Relaxed structures: Al0.125Ga0.875As0.625P0.375/GaAs0.875P0.125 on GaAs(001)

Each layer is strained to the substrate's lattice, and an alloy is one quasirandom cell.

A superlattice of the two layers (Al2As38Ga46P10), relaxed in r2SCAN:
96
Lattice="7.9917 0 0 0 7.9917 0 0 0 33.2919" pbc="T T T"
Ga 4.013 0.001 0.639
Ga 7.975 7.982 0.648
Ga 4.002 3.994 0.658
Ga 7.985 4.004 0.669
As 2.004 7.984 2.03
As 2.004 4.001 2.055
As 5.987 4.001 2.084
As 5.988 7.986 2.077
Ga 2.001 1.99 3.433
Ga 5.993 1.994 3.477
Ga 2.039 6 3.462
Ga 5.951 5.997 3.505
P 3.975 5.994 4.84
As 0.021 2 4.862
As 3.977 1.998 4.861
As 0.02 5.992 4.856
Al 3.946 4.051 6.213
Ga 3.946 7.937 6.207
Al 0.054 4 6.268
Ga 0.054 7.989 6.257
P 2.017 4.013 7.598
As 5.979 4.013 7.584
P 2.016 7.977 7.595
As 5.98 7.976 7.586
Ga 2.05 1.995 8.896
Ga 2.004 5.998 8.943
Ga 5.939 1.997 8.962
Ga 5.991 5.996 9.01
As 0.016 1.994 10.287
P 3.977 1.995 10.287
P 0.017 5.997 10.284
P 3.98 5.998 10.288
Ga 0.01 4.05 11.635
Ga 3.984 3.999 11.592
Ga 0.014 7.937 11.646
Ga 3.981 7.99 11.602
As 2.013 4.013 13.031
As 5.978 4.012 13.007
As 5.978 7.975 13.012
As 2.013 7.975 13.054
Ga 2 2.009 14.418
Ga 5.99 1.999 14.39
Ga 5.937 5.992 14.443
Ga 2.055 5.982 14.473
As 4.008 2.007 15.812
As 7.979 2.008 15.806
P 4.009 5.984 15.832
As 7.979 5.983 15.806
Ga 4.042 4.036 17.204
Ga 7.941 3.998 17.23
Ga 4 7.949 17.166
Ga 7.986 7.989 17.191
As 2.001 4.002 18.577
P 5.987 4.003 18.584
As 2.002 7.986 18.579
As 5.988 7.987 18.585
Ga 5.989 2.045 19.943
Ga 5.994 5.949 19.949
Ga 2.003 2 19.978
Ga 1.997 5.992 19.986
As 4.004 2.005 21.371
As 7.984 2.006 21.375
As 4.003 5.987 21.371
As 7.983 5.987 21.373
Ga 4.003 0 22.77
Ga 0 4.004 22.79
Ga 3.996 3.996 22.779
Ga 7.985 7.985 22.781
As 2.005 4.003 24.189
As 5.986 4.004 24.189
As 2.006 7.984 24.189
As 5.986 7.984 24.189
Ga 2.001 2.004 25.587
Ga 5.991 1.998 25.576
Ga 2.045 5.986 25.618
Ga 5.947 5.994 25.61
As 4.002 2.005 26.985
As 7.985 2.004 26.982
P 4.003 5.986 26.981
As 7.985 5.987 26.976
Ga 3.997 7.945 28.328
Ga 4.038 4.041 28.364
Ga 7.948 4 28.397
Ga 7.99 7.987 28.367
As 2.004 4.003 29.748
P 5.986 4.004 29.74
As 5.985 7.985 29.748
As 2.006 7.984 29.753
Ga 5.989 2.046 31.101
Ga 5.992 5.946 31.109
Ga 2.002 2.001 31.15
Ga 1.999 5.99 31.158
As 4.01 2.007 32.536
As 7.977 2.007 32.538
As 4.011 5.984 32.539
As 7.977 5.983 32.536
